Relaxed structures from a DFT study of H2S adsorbed on bare TaC(100)

They can include metastable forms and reference structures, such as a clean host or a free molecule. Learned potentials proposed many of the starting structures, and made any amorphous part.

A slab (C52H2STa52), relaxed in r2SCAN+rVV10 with the first 52 atoms held:
107
Lattice="11.3545 0 0 0 11.3545 0 0 0 24" pbc="T T F"
C 0 0 5
Ta 2.184 0.437 5
C 4.367 0.873 5
Ta 6.551 1.31 5
C 8.734 1.747 5
Ta 10.918 2.184 5
C 1.747 2.62 5
Ta 3.93 3.057 5
C 6.114 3.494 5
Ta 8.298 3.93 5
C 10.481 4.367 5
Ta 1.31 4.804 5
C 3.494 5.241 5
Ta 5.677 5.677 5
C 7.861 6.114 5
Ta 10.044 6.551 5
C 0.873 6.987 5
Ta 3.057 7.424 5
C 5.241 7.861 5
Ta 7.424 8.298 5
C 9.608 8.734 5
Ta 0.437 9.171 5
C 2.62 9.608 5
Ta 4.804 10.044 5
C 6.987 10.481 5
Ta 9.171 10.918 5
Ta 0 0 7.227
C 2.184 0.437 7.227
Ta 4.367 0.873 7.227
C 6.551 1.31 7.227
Ta 8.734 1.747 7.227
C 10.918 2.184 7.227
Ta 1.747 2.62 7.227
C 3.93 3.057 7.227
Ta 6.114 3.494 7.227
C 8.298 3.93 7.227
Ta 10.481 4.367 7.227
C 1.31 4.804 7.227
Ta 3.494 5.241 7.227
C 5.677 5.677 7.227
Ta 7.861 6.114 7.227
C 10.044 6.551 7.227
Ta 0.873 6.987 7.227
C 3.057 7.424 7.227
Ta 5.241 7.861 7.227
C 7.424 8.298 7.227
Ta 9.608 8.734 7.227
C 0.437 9.171 7.227
Ta 2.62 9.608 7.227
C 4.804 10.044 7.227
Ta 6.987 10.481 7.227
C 9.171 10.918 7.227
Ta 2.188 0.439 9.387
Ta 6.549 1.315 9.388
Ta 10.918 2.181 9.382
Ta 3.93 3.057 9.385
Ta 8.298 3.933 9.38
Ta 1.312 4.8 9.388
Ta 5.673 5.676 9.388
Ta 10.036 6.587 9.414
Ta 3.053 7.425 9.381
Ta 7.46 8.306 9.412
C 9.607 8.735 9.433
Ta 0.4 9.162 9.414
Ta 4.806 10.044 9.382
Ta 9.179 10.882 9.411
C 0.003 0 9.477
C 4.368 0.871 9.475
C 8.736 1.741 9.477
C 1.745 2.62 9.475
C 6.116 3.494 9.475
C 10.479 4.373 9.476
C 3.493 5.242 9.475
C 7.858 6.114 9.477
C 0.874 6.984 9.476
C 5.246 7.863 9.478
C 2.614 9.606 9.476
C 6.987 10.484 9.477
Ta 0.008 0.011 11.538
Ta 4.363 0.873 11.537
Ta 8.736 1.746 11.539
Ta 1.747 2.626 11.537
Ta 6.114 3.488 11.537
Ta 10.479 4.368 11.538
Ta 3.499 5.24 11.537
Ta 7.851 6.104 11.538
Ta 0.884 6.978 11.538
Ta 5.241 7.863 11.539
Ta 2.619 9.606 11.538
Ta 6.979 10.489 11.538
Ta 9.61 8.732 11.597
C 2.185 0.437 11.716
C 6.55 1.311 11.717
C 10.919 2.185 11.718
C 3.93 3.057 11.72
C 8.296 3.929 11.717
C 1.311 4.802 11.716
C 5.676 5.676 11.718
C 10.047 6.539 11.72
C 3.058 7.423 11.717
C 7.413 8.295 11.717
C 0.449 9.173 11.722
C 4.803 10.046 11.717
C 9.169 10.929 11.716
S 9.704 8.666 14.292
H 8.415 8.387 14.573
H 9.536 9.975 14.573

A slab (C52H2STa52), relaxed in r2SCAN+rVV10 with the first 52 atoms held:
107
Lattice="11.3545 0 0 0 11.3545 0 0 0 24" pbc="T T F"
C 0 0 5
Ta 2.184 0.437 5
C 4.367 0.873 5
Ta 6.551 1.31 5
C 8.734 1.747 5
Ta 10.918 2.184 5
C 1.747 2.62 5
Ta 3.93 3.057 5
C 6.114 3.494 5
Ta 8.298 3.93 5
C 10.481 4.367 5
Ta 1.31 4.804 5
C 3.494 5.241 5
Ta 5.677 5.677 5
C 7.861 6.114 5
Ta 10.044 6.551 5
C 0.873 6.987 5
Ta 3.057 7.424 5
C 5.241 7.861 5
Ta 7.424 8.298 5
C 9.608 8.734 5
Ta 0.437 9.171 5
C 2.62 9.608 5
Ta 4.804 10.044 5
C 6.987 10.481 5
Ta 9.171 10.918 5
Ta 0 0 7.227
C 2.184 0.437 7.227
Ta 4.367 0.873 7.227
C 6.551 1.31 7.227
Ta 8.734 1.747 7.227
C 10.918 2.184 7.227
Ta 1.747 2.62 7.227
C 3.93 3.057 7.227
Ta 6.114 3.494 7.227
C 8.298 3.93 7.227
Ta 10.481 4.367 7.227
C 1.31 4.804 7.227
Ta 3.494 5.241 7.227
C 5.677 5.677 7.227
Ta 7.861 6.114 7.227
C 10.044 6.551 7.227
Ta 0.873 6.987 7.227
C 3.057 7.424 7.227
Ta 5.241 7.861 7.227
C 7.424 8.298 7.227
Ta 9.608 8.734 7.227
C 0.437 9.171 7.227
Ta 2.62 9.608 7.227
C 4.804 10.044 7.227
Ta 6.987 10.481 7.227
C 9.171 10.918 7.227
Ta 2.181 0.437 9.381
Ta 6.586 1.318 9.411
C 8.734 1.747 9.434
Ta 10.881 2.175 9.409
Ta 3.935 3.057 9.381
Ta 8.306 3.893 9.416
Ta 1.315 4.806 9.388
Ta 5.676 5.682 9.388
Ta 10.044 6.549 9.381
Ta 3.057 7.424 9.385
Ta 7.425 8.301 9.381
Ta 0.438 9.165 9.387
Ta 4.8 10.042 9.388
Ta 9.162 10.955 9.416
C 4.373 0.875 9.476
C 1.741 2.619 9.478
C 6.114 3.497 9.478
C 10.484 4.367 9.477
C 3.495 5.239 9.475
C 7.863 6.108 9.478
C 0.871 6.987 9.475
C 5.243 7.861 9.475
C 9.606 8.741 9.477
C 2.619 9.609 9.475
C 6.985 10.481 9.477
C 0.001 11.351 9.477
Ta 4.366 0.875 11.537
Ta 1.746 2.618 11.538
Ta 6.105 3.501 11.539
Ta 10.49 4.376 11.538
Ta 3.489 5.24 11.537
Ta 7.864 6.112 11.539
Ta 0.874 6.992 11.537
Ta 5.241 7.856 11.537
Ta 9.606 8.737 11.539
Ta 2.626 9.607 11.537
Ta 6.978 10.472 11.539
Ta 0.011 11.346 11.537
Ta 8.73 1.746 11.599
C 2.184 0.435 11.717
C 6.537 1.307 11.705
C 10.929 2.185 11.717
C 3.929 3.058 11.717
C 8.297 3.943 11.724
C 1.312 4.804 11.717
C 5.677 5.679 11.717
C 10.047 6.552 11.717
C 3.057 7.424 11.72
C 7.423 8.296 11.717
C 0.438 9.169 11.716
C 4.803 10.044 11.717
C 9.174 10.906 11.727
S 8.611 1.694 14.289
H 9.776 1.083 14.588
H 9.114 2.908 14.596

A slab (C52H2STa52), relaxed in r2SCAN+rVV10 with the first 52 atoms held:
107
Lattice="11.3545 0 0 0 11.3545 0 0 0 24" pbc="T T F"
C 0 0 5
Ta 2.184 0.437 5
C 4.367 0.873 5
Ta 6.551 1.31 5
C 8.734 1.747 5
Ta 10.918 2.184 5
C 1.747 2.62 5
Ta 3.93 3.057 5
C 6.114 3.494 5
Ta 8.298 3.93 5
C 10.481 4.367 5
Ta 1.31 4.804 5
C 3.494 5.241 5
Ta 5.677 5.677 5
C 7.861 6.114 5
Ta 10.044 6.551 5
C 0.873 6.987 5
Ta 3.057 7.424 5
C 5.241 7.861 5
Ta 7.424 8.298 5
C 9.608 8.734 5
Ta 0.437 9.171 5
C 2.62 9.608 5
Ta 4.804 10.044 5
C 6.987 10.481 5
Ta 9.171 10.918 5
Ta 0 0 7.227
C 2.184 0.437 7.227
Ta 4.367 0.873 7.227
C 6.551 1.31 7.227
Ta 8.734 1.747 7.227
C 10.918 2.184 7.227
Ta 1.747 2.62 7.227
C 3.93 3.057 7.227
Ta 6.114 3.494 7.227
C 8.298 3.93 7.227
Ta 10.481 4.367 7.227
C 1.31 4.804 7.227
Ta 3.494 5.241 7.227
C 5.677 5.677 7.227
Ta 7.861 6.114 7.227
C 10.044 6.551 7.227
Ta 0.873 6.987 7.227
C 3.057 7.424 7.227
Ta 5.241 7.861 7.227
C 7.424 8.298 7.227
Ta 9.608 8.734 7.227
C 0.437 9.171 7.227
Ta 2.62 9.608 7.227
C 4.804 10.044 7.227
Ta 6.987 10.481 7.227
C 9.171 10.918 7.227
C 0.001 0.001 9.433
Ta 2.148 0.428 9.412
Ta 6.554 1.31 9.38
Ta 10.927 2.147 9.412
Ta 3.935 3.059 9.388
Ta 8.296 3.935 9.388
Ta 1.31 4.801 9.382
Ta 5.677 5.677 9.385
Ta 10.045 6.554 9.381
Ta 3.059 7.42 9.387
Ta 7.42 8.296 9.389
Ta 0.428 9.208 9.414
Ta 4.801 10.044 9.382
Ta 9.208 10.926 9.414
C 4.361 0.871 9.478
C 8.734 1.75 9.477
C 1.75 2.62 9.477
C 6.115 3.492 9.475
C 10.483 4.362 9.478
C 3.491 5.24 9.475
C 7.863 6.115 9.475
C 0.872 6.994 9.476
C 5.24 7.863 9.475
C 9.605 8.734 9.476
C 2.62 9.605 9.477
C 6.993 10.483 9.476
Ta 4.366 0.872 11.539
Ta 8.725 1.757 11.538
Ta 1.754 2.628 11.538
Ta 6.109 3.494 11.537
Ta 10.483 4.367 11.539
Ta 3.493 5.245 11.537
Ta 7.86 6.108 11.537
Ta 0.872 6.989 11.538
Ta 5.246 7.861 11.537
Ta 9.598 8.724 11.538
Ta 2.631 9.599 11.538
Ta 6.988 10.483 11.538
Ta 11.353 11.352 11.597
C 2.195 0.439 11.717
C 6.549 1.312 11.717
C 10.915 2.195 11.717
C 3.932 3.057 11.717
C 8.297 3.932 11.718
C 1.312 4.805 11.717
C 5.677 5.677 11.72
C 10.043 6.549 11.716
C 3.058 7.422 11.716
C 7.423 8.297 11.716
C 0.439 9.159 11.722
C 4.805 10.043 11.718
C 9.159 10.915 11.721
S 11.287 11.256 14.292
H 1.237 0.095 14.574
H 10.985 1.185 14.573

A slab (C52H2STa52), relaxed in r2SCAN+rVV10 with the first 52 atoms held:
107
Lattice="11.3545 0 0 0 11.3545 0 0 0 24" pbc="T T F"
C 0 0 5
Ta 2.184 0.437 5
C 4.367 0.873 5
Ta 6.551 1.31 5
C 8.734 1.747 5
Ta 10.918 2.184 5
C 1.747 2.62 5
Ta 3.93 3.057 5
C 6.114 3.494 5
Ta 8.298 3.93 5
C 10.481 4.367 5
Ta 1.31 4.804 5
C 3.494 5.241 5
Ta 5.677 5.677 5
C 7.861 6.114 5
Ta 10.044 6.551 5
C 0.873 6.987 5
Ta 3.057 7.424 5
C 5.241 7.861 5
Ta 7.424 8.298 5
C 9.608 8.734 5
Ta 0.437 9.171 5
C 2.62 9.608 5
Ta 4.804 10.044 5
C 6.987 10.481 5
Ta 9.171 10.918 5
Ta 0 0 7.227
C 2.184 0.437 7.227
Ta 4.367 0.873 7.227
C 6.551 1.31 7.227
Ta 8.734 1.747 7.227
C 10.918 2.184 7.227
Ta 1.747 2.62 7.227
C 3.93 3.057 7.227
Ta 6.114 3.494 7.227
C 8.298 3.93 7.227
Ta 10.481 4.367 7.227
C 1.31 4.804 7.227
Ta 3.494 5.241 7.227
C 5.677 5.677 7.227
Ta 7.861 6.114 7.227
C 10.044 6.551 7.227
Ta 0.873 6.987 7.227
C 3.057 7.424 7.227
Ta 5.241 7.861 7.227
C 7.424 8.298 7.227
Ta 9.608 8.734 7.227
C 0.437 9.171 7.227
Ta 2.62 9.608 7.227
C 4.804 10.044 7.227
Ta 6.987 10.481 7.227
C 9.171 10.918 7.227
Ta 2.128 0.405 9.416
Ta 6.554 1.307 9.381
Ta 10.924 2.131 9.389
Ta 3.946 3.046 9.379
Ta 8.277 3.96 9.383
Ta 1.319 4.821 9.374
Ta 5.69 5.661 9.378
Ta 10.049 6.595 9.398
Ta 3.006 7.433 9.417
Ta 7.49 8.31 9.399
Ta 4.824 10.049 9.378
Ta 9.206 10.887 9.426
C 0 0 9.481
C 4.354 0.863 9.483
C 8.738 1.723 9.479
C 1.745 2.619 9.474
C 6.117 3.487 9.475
C 10.474 4.388 9.473
C 3.499 5.242 9.467
C 7.862 6.112 9.459
C 0.869 6.984 9.472
C 5.274 7.864 9.469
Ta 0.437 9.181 9.52
C 2.607 9.603 9.499
C 6.983 10.488 9.458
Ta 4.374 0.877 11.542
Ta 8.705 1.765 11.537
Ta 1.76 2.636 11.531
Ta 6.115 3.497 11.538
Ta 10.469 4.366 11.528
Ta 3.515 5.24 11.527
Ta 7.875 6.12 11.528
Ta 5.266 7.848 11.527
Ta 9.526 8.735 11.51
Ta 6.996 10.48 11.523
Ta 0.855 6.929 11.604
C 3.128 7.375 11.625
Ta 2.676 9.619 11.634
Ta 11.296 0.106 11.735
C 2.185 0.433 11.729
C 6.547 1.309 11.707
C 10.912 2.223 11.661
C 3.931 3.048 11.713
C 8.297 3.94 11.717
C 1.312 4.804 11.714
C 5.684 5.674 11.704
C 10.045 6.562 11.74
C 7.421 8.301 11.733
C 0.403 9.184 11.718
C 4.809 10.041 11.718
C 9.147 10.936 11.716
C 1.105 8.699 12.891
H 0.758 8.946 13.893
S 11.069 0.077 14.214
H 1.011 0.201 14.552

A slab (C52H2STa52), relaxed in rev-vdW-DF2 with the first 52 atoms held:
107
Lattice="11.3795 0 0 0 11.3795 0 0 0 24.0528" pbc="T T F"
C 0 0 5.011
Ta 2.189 0.438 5.011
C 4.377 0.875 5.011
Ta 6.565 1.313 5.011
C 8.753 1.751 5.011
Ta 10.942 2.189 5.011
C 1.751 2.626 5.011
Ta 3.939 3.064 5.011
C 6.128 3.502 5.011
Ta 8.316 3.939 5.011
C 10.504 4.377 5.011
Ta 1.313 4.815 5.011
C 3.502 5.253 5.011
Ta 5.69 5.69 5.011
C 7.878 6.128 5.011
Ta 10.066 6.565 5.011
C 0.875 7.002 5.011
Ta 3.064 7.44 5.011
C 5.253 7.878 5.011
Ta 7.44 8.316 5.011
C 9.629 8.753 5.011
Ta 0.438 9.191 5.011
C 2.626 9.629 5.011
Ta 4.815 10.066 5.011
C 7.002 10.504 5.011
Ta 9.191 10.942 5.011
Ta 0 0 7.243
C 2.189 0.438 7.243
Ta 4.377 0.875 7.243
C 6.565 1.313 7.243
Ta 8.753 1.751 7.243
C 10.942 2.189 7.243
Ta 1.751 2.626 7.243
C 3.939 3.064 7.243
Ta 6.128 3.502 7.243
C 8.316 3.939 7.243
Ta 10.504 4.377 7.243
C 1.313 4.815 7.243
Ta 3.502 5.253 7.243
C 5.69 5.69 7.243
Ta 7.878 6.128 7.243
C 10.066 6.565 7.243
Ta 0.875 7.002 7.243
C 3.064 7.44 7.243
Ta 5.253 7.878 7.243
C 7.44 8.316 7.243
Ta 9.629 8.753 7.243
C 0.438 9.191 7.243
Ta 2.626 9.629 7.243
C 4.815 10.066 7.243
Ta 7.002 10.504 7.243
C 9.191 10.942 7.243
Ta 2.157 0.43 9.432
Ta 6.567 1.312 9.407
Ta 10.949 2.156 9.435
Ta 3.943 3.065 9.412
Ta 8.315 3.942 9.412
Ta 1.312 4.813 9.406
Ta 5.69 5.69 9.41
Ta 10.067 6.567 9.408
Ta 3.065 7.436 9.412
Ta 7.437 8.315 9.412
Ta 0.431 9.222 9.432
Ta 4.813 10.067 9.407
Ta 9.223 10.95 9.434
C 0.001 -0.001 9.454
C 4.371 0.874 9.498
C 8.753 1.753 9.496
C 1.753 2.626 9.498
C 6.128 3.5 9.495
C 10.506 4.371 9.497
C 3.5 5.251 9.495
C 7.88 6.128 9.495
C 0.873 7.008 9.498
C 5.251 7.88 9.495
C 9.626 8.754 9.498
C 2.626 9.626 9.498
C 7.009 10.506 9.497
Ta 11.377 0.001 11.62
Ta 4.377 0.874 11.569
Ta 8.743 1.759 11.567
Ta 1.76 2.636 11.566
Ta 6.122 3.502 11.566
Ta 10.506 4.376 11.568
Ta 3.502 5.257 11.566
Ta 7.878 6.123 11.567
Ta 0.874 7.003 11.569
Ta 5.256 7.878 11.566
Ta 9.621 8.743 11.567
Ta 2.634 9.621 11.567
Ta 7.003 10.506 11.568
C 2.198 0.44 11.74
C 6.564 1.315 11.741
C 10.939 2.199 11.746
C 3.94 3.065 11.741
C 8.315 3.94 11.74
C 1.315 4.816 11.741
C 5.69 5.69 11.743
C 10.065 6.564 11.742
C 3.064 7.439 11.74
C 7.439 8.315 11.74
C 0.44 9.181 11.741
C 4.815 10.065 11.741
C 9.18 10.94 11.743
S 11.268 0.066 14.317
H 1.148 0.492 14.606
H 0.208 10.156 14.611

A slab (C52H2STa52), relaxed in vdW-DF2 with the first 52 atoms held:
107
Lattice="11.6168 0 0 0 11.6168 0 0 0 24.5544" pbc="T T F"
C 0 0 5.115
Ta 2.235 0.447 5.115
C 4.468 0.893 5.115
Ta 6.702 1.34 5.115
C 8.936 1.787 5.115
Ta 11.17 2.235 5.115
C 1.787 2.68 5.115
Ta 4.021 3.128 5.115
C 6.255 3.575 5.115
Ta 8.49 4.021 5.115
C 10.723 4.468 5.115
Ta 1.34 4.915 5.115
C 3.575 5.362 5.115
Ta 5.808 5.808 5.115
C 8.043 6.255 5.115
Ta 10.276 6.702 5.115
C 0.893 7.148 5.115
Ta 3.128 7.596 5.115
C 5.362 8.043 5.115
Ta 7.596 8.49 5.115
C 9.83 8.936 5.115
Ta 0.447 9.383 5.115
C 2.68 9.83 5.115
Ta 4.915 10.276 5.115
C 7.148 10.723 5.115
Ta 9.383 11.17 5.115
Ta 0 0 7.394
C 2.235 0.447 7.394
Ta 4.468 0.893 7.394
C 6.702 1.34 7.394
Ta 8.936 1.787 7.394
C 11.17 2.235 7.394
Ta 1.787 2.68 7.394
C 4.021 3.128 7.394
Ta 6.255 3.575 7.394
C 8.49 4.021 7.394
Ta 10.723 4.468 7.394
C 1.34 4.915 7.394
Ta 3.575 5.362 7.394
C 5.808 5.808 7.394
Ta 8.043 6.255 7.394
C 10.276 6.702 7.394
Ta 0.893 7.148 7.394
C 3.128 7.596 7.394
Ta 5.362 8.043 7.394
C 7.596 8.49 7.394
Ta 9.83 8.936 7.394
C 0.447 9.383 7.394
Ta 2.68 9.83 7.394
C 4.915 10.276 7.394
Ta 7.148 10.723 7.394
C 9.383 11.17 7.394
Ta 2.194 0.437 9.623
Ta 6.702 1.338 9.589
Ta 11.18 2.195 9.622
Ta 4.027 3.129 9.597
Ta 8.487 4.027 9.597
Ta 1.339 4.914 9.589
Ta 5.808 5.809 9.594
Ta 10.278 6.702 9.59
Ta 3.13 7.589 9.597
Ta 7.589 8.487 9.596
Ta 0.437 9.423 9.62
Ta 4.915 10.278 9.59
Ta 9.423 11.18 9.623
C 0.001 0 9.669
C 4.462 0.891 9.716
C 8.934 1.791 9.716
C 1.791 2.682 9.718
C 6.255 3.572 9.716
C 10.725 4.462 9.715
C 3.572 5.361 9.716
C 8.044 6.256 9.715
C 0.891 7.155 9.716
C 5.361 8.045 9.715
C 9.825 8.934 9.717
C 2.682 9.825 9.717
C 7.156 10.725 9.716
Ta 4.466 0.889 11.816
Ta 8.922 1.801 11.813
Ta 1.8 2.695 11.815
Ta 6.245 3.574 11.815
Ta 10.727 4.467 11.814
Ta 3.574 5.37 11.815
Ta 8.042 6.245 11.815
Ta 0.89 7.151 11.815
Ta 5.37 8.043 11.815
Ta 9.817 8.92 11.813
Ta 2.694 9.818 11.814
Ta 7.152 10.727 11.816
Ta 11.615 0.002 11.869
C 2.245 0.448 11.983
C 6.701 1.342 11.985
C 11.167 2.246 11.976
C 4.022 3.128 11.985
C 8.489 4.022 11.984
C 1.341 4.916 11.986
C 5.808 5.808 11.988
C 10.274 6.701 11.986
C 3.128 7.594 11.984
C 7.594 8.488 11.983
C 0.449 9.373 11.981
C 4.916 10.274 11.986
C 9.372 11.167 11.99
S 11.538 0.108 14.694
H 11.257 10.436 14.998
H 1.232 11.571 14.997

A slab (C52H2STa52), relaxed in RPBE with the first 52 atoms held:
107
Lattice="11.4601 0 0 0 11.4601 0 0 0 24.2232" pbc="T T F"
C 0 0 5.047
Ta 2.204 0.441 5.047
C 4.408 0.881 5.047
Ta 6.612 1.322 5.047
C 8.815 1.763 5.047
Ta 11.02 2.204 5.047
C 1.763 2.644 5.047
Ta 3.966 3.085 5.047
C 6.171 3.526 5.047
Ta 8.375 3.966 5.047
C 10.579 4.408 5.047
Ta 1.322 4.849 5.047
C 3.526 5.29 5.047
Ta 5.73 5.73 5.047
C 7.934 6.171 5.047
Ta 10.137 6.612 5.047
C 0.881 7.052 5.047
Ta 3.085 7.493 5.047
C 5.29 7.934 5.047
Ta 7.493 8.375 5.047
C 9.697 8.815 5.047
Ta 0.441 9.256 5.047
C 2.644 9.697 5.047
Ta 4.849 10.137 5.047
C 7.052 10.579 5.047
Ta 9.256 11.02 5.047
Ta 0 0 7.294
C 2.204 0.441 7.294
Ta 4.408 0.881 7.294
C 6.612 1.322 7.294
Ta 8.815 1.763 7.294
C 11.02 2.204 7.294
Ta 1.763 2.644 7.294
C 3.966 3.085 7.294
Ta 6.171 3.526 7.294
C 8.375 3.966 7.294
Ta 10.579 4.408 7.294
C 1.322 4.849 7.294
Ta 3.526 5.29 7.294
C 5.73 5.73 7.294
Ta 7.934 6.171 7.294
C 10.137 6.612 7.294
Ta 0.881 7.052 7.294
C 3.085 7.493 7.294
Ta 5.29 7.934 7.294
C 7.493 8.375 7.294
Ta 9.697 8.815 7.294
C 0.441 9.256 7.294
Ta 2.644 9.697 7.294
C 4.849 10.137 7.294
Ta 7.052 10.579 7.294
C 9.256 11.02 7.294
C 0.001 -0.001 9.531
Ta 2.173 0.434 9.5
Ta 6.615 1.322 9.474
Ta 11.026 2.173 9.502
Ta 3.97 3.087 9.479
Ta 8.374 3.97 9.48
Ta 1.322 4.846 9.474
Ta 5.73 5.73 9.477
Ta 10.137 6.614 9.475
Ta 3.087 7.49 9.479
Ta 7.49 8.373 9.479
Ta 0.434 9.287 9.5
Ta 4.846 10.138 9.475
Ta 9.287 11.027 9.502
C 4.403 0.88 9.559
C 8.816 1.765 9.558
C 1.765 2.644 9.559
C 6.171 3.525 9.557
C 10.58 4.402 9.558
C 3.525 5.289 9.557
C 7.935 6.171 9.557
C 0.88 7.057 9.559
C 5.289 7.935 9.557
C 9.695 8.816 9.559
C 2.644 9.695 9.559
C 7.058 10.58 9.558
Ta 4.408 0.88 11.641
Ta 8.805 1.773 11.641
Ta 1.773 2.655 11.641
Ta 6.165 3.527 11.641
Ta 10.58 4.408 11.641
Ta 3.527 5.295 11.641
Ta 7.933 6.165 11.641
Ta 0.88 7.052 11.641
Ta 5.294 7.934 11.641
Ta 9.688 8.804 11.641
Ta 2.653 9.689 11.641
Ta 7.052 10.58 11.641
Ta 11.458 0.001 11.707
C 2.215 0.443 11.83
C 6.61 1.324 11.832
C 11.016 2.216 11.832
C 3.968 3.086 11.833
C 8.374 3.968 11.831
C 1.323 4.85 11.832
C 5.73 5.73 11.834
C 10.136 6.611 11.833
C 3.086 7.492 11.832
C 7.491 8.374 11.831
C 0.443 9.245 11.83
C 4.849 10.136 11.833
C 9.245 11.017 11.834
S 11.337 0.085 14.504
H 1.171 0.343 14.819
H 0.019 10.232 14.814
